Relaxed surfaces of Ta2N (P-31m)

Miller indices refer to the conventional cell with roughly a = 5.3 Å, c = 4.9 Å. A slab's termination, or an adsorbate's site, needn't be the most stable one. Unless it was free, the lattice is the bulk crystal's, which may come from another functional.

A (0001) slab (12 N and 24 Ta atoms), relaxed in r2SCAN:
36
Lattice="5.2923 0 0 0 9.1665 0 0 0 24.7562" pbc="T T F"
N 2.547 1.563 7.752
N 2.547 7.603 7.752
Ta 3.461 0 8.606
Ta 3.495 3.047 8.681
Ta 3.495 6.12 8.681
Ta 0.857 1.619 8.78
Ta 0.857 7.548 8.78
Ta 0.739 4.583 8.857
N 5.278 0 9.925
N 2.653 4.583 9.954
Ta 1.75 0 11.111
Ta 4.394 1.529 11.113
Ta 1.775 3.055 11.135
Ta 4.423 4.583 11.121
Ta 1.775 6.112 11.135
Ta 4.394 7.638 11.113
N 2.645 1.527 12.375
N 0.001 3.056 12.381
N 0.001 6.11 12.381
N 2.645 7.639 12.375
Ta 3.515 0 13.636
Ta 0.871 1.529 13.621
Ta 3.544 3.054 13.643
Ta 0.896 4.583 13.645
Ta 3.544 6.112 13.643
Ta 0.871 7.638 13.621
N 5.285 0 14.802
N 2.66 4.583 14.832
Ta 1.908 0 15.9
Ta 1.789 2.964 15.976
Ta 1.789 6.202 15.976
Ta 4.444 1.536 16.075
Ta 4.444 7.63 16.075
Ta 4.478 4.583 16.15
N 0.099 3.02 17.004
N 0.099 6.146 17.004

A (0001) slab with F added as an adsorbate (1 F, 24 N and 48 Ta atoms), relaxed in r2SCAN with the first 40 atoms held:
73
Lattice="5.2923 9.1665 0 -5.2923 9.1665 0 0 0 24.7562" pbc="T T F"
N -2.745 7.603 6.502
N 2.547 7.603 6.502
N -2.745 10.73 6.502
N 2.547 10.73 6.502
Ta -1.798 6.12 7.431
Ta 3.495 6.12 7.431
Ta -1.832 9.166 7.356
Ta 3.461 9.166 7.356
Ta -1.798 12.213 7.431
Ta 3.495 12.213 7.431
Ta 0.857 1.619 7.53
Ta 0.857 7.548 7.53
Ta 0.857 10.785 7.53
Ta 0.857 16.714 7.53
Ta 0.739 4.583 7.607
Ta 0.739 13.75 7.607
N -2.639 4.583 8.704
N -0.014 9.166 8.675
N 5.278 9.166 8.675
N -2.639 13.75 8.704
Ta -0.869 4.583 9.871
Ta -3.518 6.112 9.885
Ta 1.775 6.112 9.885
Ta -0.898 7.638 9.863
Ta 4.394 7.638 9.863
Ta -3.542 9.166 9.861
Ta 1.75 9.166 9.861
Ta -0.898 10.695 9.863
Ta 4.394 10.695 9.863
Ta -3.518 12.221 9.885
Ta 1.775 12.221 9.885
Ta -0.869 13.75 9.871
N 0.001 3.056 11.131
N 0.001 6.11 11.131
N -2.647 7.639 11.125
N 2.645 7.639 11.125
N -2.647 10.694 11.125
N 2.645 10.694 11.125
N 0.001 12.222 11.131
N 0.001 15.277 11.131
Ta 0.869 1.533 12.362
Ta -1.747 3.051 12.38
Ta 0.906 4.58 12.389
Ta -1.739 6.107 12.377
Ta 0.862 7.639 12.39
Ta -1.801 9.166 12.43
Ta 3.516 9.166 12.391
Ta 0.862 10.694 12.39
Ta -1.739 12.226 12.377
Ta 0.906 13.753 12.389
Ta -1.747 15.282 12.38
Ta 0.869 16.8 12.362
N -2.623 4.588 13.578
N -5.29 9.166 13.553
N -0.037 9.166 13.611
N -2.623 13.745 13.578
Ta 1.937 9.166 14.642
Ta -3.478 6.237 14.699
Ta 1.825 6.201 14.716
Ta -3.46 9.166 14.653
Ta -3.478 12.096 14.699
Ta 1.825 12.132 14.716
Ta -0.844 1.54 14.838
Ta -0.844 16.793 14.838
Ta -0.804 4.561 14.868
Ta -0.801 7.562 14.878
Ta -0.801 10.771 14.878
Ta -0.804 13.772 14.868
N 0.132 3.022 15.734
N 0.132 15.311 15.734
N 0.132 6.104 15.763
N 0.132 12.229 15.763
F -1.603 9.166 16.055

A (0001) slab with F added as an adsorbate (1 F, 24 N and 48 Ta atoms), relaxed in r2SCAN with the first 40 atoms held:
73
Lattice="5.2923 9.1665 0 -5.2923 9.1665 0 0 0 24.7562" pbc="T T F"
N -2.745 7.603 6.502
N 2.547 7.603 6.502
N -2.745 10.73 6.502
N 2.547 10.73 6.502
Ta -1.798 6.12 7.431
Ta 3.495 6.12 7.431
Ta -1.832 9.166 7.356
Ta 3.461 9.166 7.356
Ta -1.798 12.213 7.431
Ta 3.495 12.213 7.431
Ta 0.857 1.619 7.53
Ta 0.857 7.548 7.53
Ta 0.857 10.785 7.53
Ta 0.857 16.714 7.53
Ta 0.739 4.583 7.607
Ta 0.739 13.75 7.607
N -2.639 4.583 8.704
N -0.014 9.166 8.675
N 5.278 9.166 8.675
N -2.639 13.75 8.704
Ta -0.869 4.583 9.871
Ta -3.518 6.112 9.885
Ta 1.775 6.112 9.885
Ta -0.898 7.638 9.863
Ta 4.394 7.638 9.863
Ta -3.542 9.166 9.861
Ta 1.75 9.166 9.861
Ta -0.898 10.695 9.863
Ta 4.394 10.695 9.863
Ta -3.518 12.221 9.885
Ta 1.775 12.221 9.885
Ta -0.869 13.75 9.871
N 0.001 3.056 11.131
N 0.001 6.11 11.131
N -2.647 7.639 11.125
N 2.645 7.639 11.125
N -2.647 10.694 11.125
N 2.645 10.694 11.125
N 0.001 12.222 11.131
N 0.001 15.277 11.131
Ta 0.864 1.53 12.367
Ta -1.739 3.069 12.371
Ta 0.905 4.583 12.382
Ta -1.744 6.119 12.394
Ta 0.879 7.633 12.397
Ta -1.787 9.166 12.394
Ta 3.514 9.166 12.384
Ta 0.879 10.7 12.397
Ta -1.744 12.214 12.394
Ta 0.905 13.75 12.382
Ta -1.739 15.264 12.371
Ta 0.863 16.803 12.367
N -2.627 4.585 13.579
N -0.025 9.167 13.59
N 5.269 9.167 13.556
N -2.627 13.748 13.579
Ta -3.417 9.166 14.641
Ta -3.513 6.208 14.717
Ta 1.81 6.202 14.694
Ta -3.513 12.126 14.717
Ta 1.809 12.13 14.694
Ta -0.884 1.554 14.809
Ta 1.864 9.166 14.774
Ta -0.884 16.78 14.809
Ta -0.801 4.615 14.878
Ta -0.898 7.631 14.857
Ta -0.899 10.702 14.856
Ta -0.801 13.719 14.878
N 0.083 3.026 15.734
N 0.084 15.307 15.734
N 0.125 6.167 15.751
N 0.124 12.166 15.751
F 0.355 9.163 16.193

A (0001) slab with F added as an adsorbate (1 F, 24 N and 48 Ta atoms), relaxed in r2SCAN with the first 40 atoms held:
73
Lattice="5.2923 9.1665 0 -5.2923 9.1665 0 0 0 24.7562" pbc="T T F"
N -2.745 7.603 6.502
N 2.547 7.603 6.502
N -2.745 10.73 6.502
N 2.547 10.73 6.502
Ta -1.798 6.12 7.431
Ta 3.495 6.12 7.431
Ta -1.832 9.166 7.356
Ta 3.461 9.166 7.356
Ta -1.798 12.213 7.431
Ta 3.495 12.213 7.431
Ta 0.857 1.619 7.53
Ta 0.857 7.548 7.53
Ta 0.857 10.785 7.53
Ta 0.857 16.714 7.53
Ta 0.739 4.583 7.607
Ta 0.739 13.75 7.607
N -2.639 4.583 8.704
N -0.014 9.166 8.675
N 5.278 9.166 8.675
N -2.639 13.75 8.704
Ta -0.869 4.583 9.871
Ta -3.518 6.112 9.885
Ta 1.775 6.112 9.885
Ta -0.898 7.638 9.863
Ta 4.394 7.638 9.863
Ta -3.542 9.166 9.861
Ta 1.75 9.166 9.861
Ta -0.898 10.695 9.863
Ta 4.394 10.695 9.863
Ta -3.518 12.221 9.885
Ta 1.775 12.221 9.885
Ta -0.869 13.75 9.871
N 0.001 3.056 11.131
N 0.001 6.11 11.131
N -2.647 7.639 11.125
N 2.645 7.639 11.125
N -2.647 10.694 11.125
N 2.645 10.694 11.125
N 0.001 12.222 11.131
N 0.001 15.277 11.131
Ta -1.775 9.166 12.342
Ta -1.748 3.038 12.404
Ta 0.879 4.587 12.388
Ta -1.75 6.095 12.378
Ta -4.386 7.64 12.425
Ta 0.866 7.645 12.358
Ta 3.528 9.166 12.385
Ta -4.386 10.693 12.425
Ta 0.866 10.688 12.358
Ta -1.75 12.238 12.378
Ta 0.879 13.745 12.388
Ta -1.748 15.295 12.404
N 2.647 4.604 13.56
N -5.248 9.166 13.613
N -0.032 9.166 13.557
N 2.647 13.729 13.56
Ta 1.902 9.166 14.636
Ta 1.727 3.047 14.72
Ta 1.72 6.212 14.719
Ta -0.967 7.611 14.722
Ta -0.967 10.722 14.722
Ta 1.72 12.121 14.719
Ta 1.727 15.286 14.72
Ta -0.88 1.554 14.803
Ta -0.88 16.778 14.803
Ta -0.869 4.602 14.903
Ta -0.869 13.73 14.903
Ta -3.499 9.167 15.086
N 0.018 6.198 15.721
N 0.018 12.135 15.721
N 0.04 3.036 15.756
N 0.04 15.297 15.756
F -3.606 9.171 16.945
